Relaxed structures: P-3m1 Co2AlSi2(0001) on Cmcm Ta3N5(001)

6 cells of Co2AlSi2(0001) on 4 of Ta3N5(001), with [11-20] along [100]; the film is strained by +1.5% and −0.2% in the plane and −0.1% along its normal. The learned potential PET-MAD placed the film on the substrate, for up to three pairs of terminations. DFT then relaxed up to 6 Å on each side of the interface, with the rest of the substrate held and the rest of the film rigid, and the same atoms of each slab alone.

The interface (18 Al, 36 Co, 100 N, 36 Si and 60 Ta atoms), relaxed in r2SCAN+rVV10:
250
Lattice="3.874 0 0 0 20.4808 0 0 0 51.2" pbc="T T F"
N 1.934 2.02 6.549
N 3.871 7.14 6.549
N 1.934 12.26 6.549
N 3.871 17.38 6.549
Ta 3.871 1.461 6.815
Ta 1.934 6.581 6.815
Ta 3.871 11.702 6.815
Ta 1.934 16.822 6.815
N 1.935 4.817 7.271
N 3.872 9.937 7.271
N 1.935 15.057 7.271
N 3.872 20.177 7.271
Ta 1.936 3.241 8.374
Ta 3.873 8.361 8.374
Ta 1.936 13.481 8.374
Ta 3.873 18.601 8.374
N 3.873 2.507 8.484
N 1.936 7.627 8.484
N 3.873 12.748 8.484
N 1.936 17.868 8.484
N 1.939 4.658 9.882
N 0.002 9.778 9.882
N 1.939 14.898 9.882
N 0.002 20.018 9.882
N 1.937 1.987 10.286
N 3.873 7.107 10.286
N 1.937 12.227 10.286
N 3.873 17.347 10.286
Ta 0.002 1.381 10.483
Ta 1.94 6.501 10.483
Ta 0.002 11.621 10.483
Ta 1.94 16.741 10.483
Ta 1.937 3.752 11.696
Ta 0 8.872 11.696
Ta 1.937 13.992 11.696
Ta 0 19.112 11.696
N 0 3.158 11.836
N 1.937 8.278 11.836
N 0 13.398 11.836
N 1.937 18.518 11.836
N 0 0.482 12.303
N 1.937 5.602 12.303
N 0 10.722 12.303
N 1.937 15.842 12.303
Ta 0 2.016 13.647
N 1.937 2.694 13.647
Ta 1.937 7.136 13.647
N 0 7.814 13.647
Ta 0 12.257 13.647
N 1.937 12.934 13.647
Ta 1.937 17.377 13.647
N 0 18.054 13.647
N 0 0.482 14.991
N 1.937 5.602 14.991
N 0 10.722 14.991
N 1.937 15.842 14.991
N 0 3.158 15.459
N 1.937 8.278 15.459
N 0 13.398 15.459
N 1.937 18.518 15.459
Ta 1.937 3.752 15.599
Ta 0 8.872 15.599
Ta 1.937 13.992 15.599
Ta 0 19.112 15.599
Ta 0 1.369 16.832
Ta 1.937 6.489 16.832
Ta 0 11.609 16.832
Ta 1.937 16.729 16.832
N 1.937 1.963 16.972
N 0 7.083 16.972
N 1.937 12.203 16.972
N 0 17.323 16.972
N 1.937 4.639 17.439
N 0 9.759 17.439
N 1.937 14.879 17.439
N 0 19.999 17.439
N 0 2.426 18.783
Ta 1.937 3.104 18.783
N 1.937 7.547 18.783
Ta 0 8.224 18.783
N 0 12.667 18.783
Ta 1.937 13.344 18.783
N 1.937 17.787 18.783
Ta 0 18.464 18.783
N 1.937 4.639 20.127
N 0 9.759 20.127
N 1.937 14.879 20.127
N 0 19.999 20.127
N 1.937 1.963 20.595
N 0 7.083 20.595
N 1.937 12.203 20.595
N 0 17.323 20.595
Ta 0 1.369 20.735
Ta 1.937 6.489 20.735
Ta 0 11.609 20.735
Ta 1.937 16.729 20.735
Ta 1.937 3.752 21.968
Ta 0 8.872 21.968
Ta 1.937 13.992 21.968
Ta 0 19.112 21.968
N 0 3.158 22.108
N 1.937 8.278 22.108
N 0 13.398 22.108
N 1.937 18.518 22.108
N 0 0.482 22.576
N 1.937 5.602 22.576
N 0 10.722 22.576
N 1.937 15.842 22.576
Ta 0 2.016 23.919
N 1.937 2.694 23.919
Ta 1.937 7.136 23.919
N 0 7.814 23.919
Ta 0 12.257 23.919
N 1.937 12.934 23.919
Ta 1.937 17.377 23.919
N 0 18.054 23.919
N 0 0.482 25.263
N 1.937 5.602 25.263
N 0 10.722 25.263
N 1.937 15.842 25.263
N 0 3.158 25.731
N 1.937 8.278 25.731
N 0 13.398 25.731
N 1.937 18.518 25.731
Ta 1.937 3.752 25.871
Ta 0 8.872 25.871
Ta 1.937 13.992 25.871
Ta 0 19.112 25.871
Ta 3.847 1.38 27.086
Ta 1.852 6.501 27.083
Ta 0.028 11.557 27.1
Ta 1.984 16.829 27.134
N 1.895 1.948 27.156
N 3.786 7.08 27.194
N 0.093 17.348 27.241
N 1.966 12.199 27.285
N 1.882 4.662 27.707
N 0.053 9.742 27.675
N 1.9 14.901 27.806
N 0.09 20.018 27.755
N 3.762 2.557 28.911
Ta 1.825 3.083 28.985
N 1.769 7.466 29.047
Ta 1.899 13.404 28.992
N 2.187 17.829 29.048
Ta 3.706 8.155 29.063
N 0.009 12.581 29.181
Ta 0.118 18.616 29.217
N 3.5 9.727 30.152
N 1.789 1.56 30.323
N 1.656 4.315 30.615
Ta 3.725 1.441 30.73
N 2.486 14.399 30.666
N 3.636 19.93 30.709
Ta 1.668 6.187 30.845
N 3.627 6.934 30.792
Ta 2.534 16.335 30.821
N 0.546 17.099 30.755
Ta 3.598 11.365 30.908
N 1.664 11.664 31.502
Si 1.538 3.659 32.306
Si 3.042 14.045 32.39
Si 3.258 19.818 32.448
Si 3.509 7.184 32.572
Si 1.499 10.203 32.605
Si 0.891 17.361 32.576
Co 3.463 2.497 33.043
Co 1.091 12.757 33.092
Co 1.548 5.984 33.267
Co 2.932 16.184 33.261
Co 3.403 9.346 33.367
Co 1.327 19.358 33.483
Al 1.452 1.239 33.586
Al 3.461 4.743 33.878
Al 1.089 14.963 33.947
Al 3.234 11.588 34.129
Al 1.48 8.165 34.172
Al 3.172 18.327 34.479
Co 3.306 0.232 34.718
Co 1.503 3.565 34.685
Co 3.09 13.823 34.719
Co 3.425 7.004 34.822
Co 1.362 10.481 34.823
Co 1.174 17.104 34.867
Si 3.395 2.452 35.499
Si 1.467 5.814 35.608
Si 1.242 12.723 35.579
Si 3.121 15.998 35.645
Si 3.348 9.316 35.659
Si 1.316 19.723 35.667
Si 3.269 0.253 37.008
Si 1.374 3.579 36.97
Si 3.308 7.021 37.033
Si 1.364 10.447 37.043
Si 3.248 13.826 37.005
Si 1.314 17.273 37.048
Co 3.28 2.469 37.865
Co 1.343 5.882 37.865
Co 3.28 9.296 37.865
Co 1.343 12.709 37.865
Co 3.28 16.123 37.865
Co 1.343 19.536 37.865
Al 1.343 1.327 38.601
Al 3.28 4.741 38.601
Al 1.343 8.154 38.601
Al 3.28 11.568 38.601
Al 1.343 14.981 38.601
Al 3.28 18.395 38.601
Co 3.28 0.186 39.342
Co 1.343 3.6 39.342
Co 3.28 7.013 39.342
Co 1.343 10.426 39.342
Co 3.28 13.84 39.342
Co 1.343 17.253 39.342
Si 3.28 2.464 40.174
Si 1.343 5.877 40.174
Si 3.28 9.291 40.174
Si 1.343 12.704 40.174
Si 3.28 16.118 40.174
Si 1.343 19.531 40.174
Si 3.28 0.199 41.611
Si 1.343 3.612 41.611
Si 3.28 7.026 41.611
Si 1.343 10.439 41.611
Si 3.28 13.853 41.611
Si 1.343 17.266 41.611
Co 3.282 2.469 42.4
Co 1.345 5.882 42.4
Co 3.282 9.296 42.4
Co 1.345 12.709 42.4
Co 3.282 16.123 42.4
Co 1.345 19.536 42.4
Al 1.345 1.329 43.274
Al 3.282 4.742 43.274
Al 1.345 8.156 43.274
Al 3.282 11.569 43.274
Al 1.345 14.983 43.274
Al 3.282 18.396 43.274
Co 3.284 0.187 43.934
Co 1.347 3.6 43.934
Co 3.284 7.014 43.934
Co 1.347 10.427 43.934
Co 3.284 13.841 43.934
Co 1.347 17.254 43.934
Si 3.281 2.463 44.676
Si 1.344 5.877 44.676
Si 3.281 9.29 44.676
Si 1.344 12.704 44.676
Si 3.281 16.117 44.676
Si 1.344 19.531 44.676

The strained slab of P-3m1 Co2AlSi2(0001) alone (18 Al, 36 Co and 36 Si atoms), relaxed in r2SCAN+rVV10:
90
Lattice="3.874 0 0 0 20.4808 0 0 0 25.6" pbc="T T F"
Si 3.309 0.281 6.703
Si 1.372 3.694 6.703
Si 3.309 7.108 6.703
Si 1.372 10.521 6.703
Si 3.309 13.935 6.703
Si 1.372 17.348 6.703
Co 3.309 2.546 7.452
Co 1.372 5.959 7.452
Co 3.309 9.373 7.452
Co 1.372 12.786 7.452
Co 3.309 16.199 7.452
Co 1.372 19.613 7.452
Al 1.372 1.408 8.134
Al 3.309 4.821 8.134
Al 1.372 8.235 8.134
Al 3.309 11.648 8.134
Al 1.372 15.062 8.134
Al 3.309 18.475 8.134
Co 3.309 0.273 8.99
Co 1.372 3.687 8.99
Co 3.309 7.1 8.99
Co 1.372 10.514 8.99
Co 3.309 13.927 8.99
Co 1.372 17.341 8.99
Si 3.309 2.539 9.791
Si 1.372 5.952 9.791
Si 3.309 9.366 9.791
Si 1.372 12.779 9.791
Si 3.309 16.193 9.791
Si 1.372 19.606 9.791
Si 3.309 0.275 11.213
Si 1.372 3.689 11.213
Si 3.309 7.102 11.213
Si 1.372 10.516 11.213
Si 3.309 13.929 11.213
Si 1.372 17.343 11.213
Co 3.309 2.544 12.062
Co 1.372 5.958 12.062
Co 3.309 9.371 12.062
Co 1.372 12.785 12.062
Co 3.309 16.198 12.062
Co 1.372 19.611 12.062
Al 1.373 1.403 12.798
Al 3.31 4.816 12.798
Al 1.373 8.23 12.798
Al 3.31 11.643 12.798
Al 1.373 15.057 12.798
Al 3.31 18.47 12.798
Co 3.309 0.262 13.54
Co 1.372 3.675 13.54
Co 3.309 7.088 13.54
Co 1.372 10.502 13.54
Co 3.309 13.915 13.54
Co 1.372 17.329 13.54
Si 3.309 2.539 14.371
Si 1.372 5.953 14.371
Si 3.309 9.366 14.371
Si 1.372 12.78 14.371
Si 3.309 16.193 14.371
Si 1.372 19.607 14.371
Si 3.309 0.274 15.808
Si 1.372 3.688 15.808
Si 3.309 7.101 15.808
Si 1.372 10.515 15.808
Si 3.309 13.928 15.808
Si 1.372 17.342 15.808
Co 3.311 2.544 16.597
Co 1.374 5.958 16.597
Co 3.311 9.371 16.597
Co 1.374 12.785 16.597
Co 3.311 16.198 16.597
Co 1.374 19.612 16.597
Al 1.374 1.405 17.472
Al 3.311 4.818 17.472
Al 1.374 8.232 17.472
Al 3.311 11.645 17.472
Al 1.374 15.058 17.472
Al 3.311 18.472 17.472
Co 3.313 0.262 18.132
Co 1.376 3.676 18.132
Co 3.313 7.089 18.132
Co 1.376 10.503 18.132
Co 3.313 13.916 18.132
Co 1.376 17.33 18.132
Si 3.31 2.539 18.874
Si 1.373 5.952 18.874
Si 3.31 9.366 18.874
Si 1.373 12.779 18.874
Si 3.31 16.193 18.874
Si 1.373 19.606 18.874
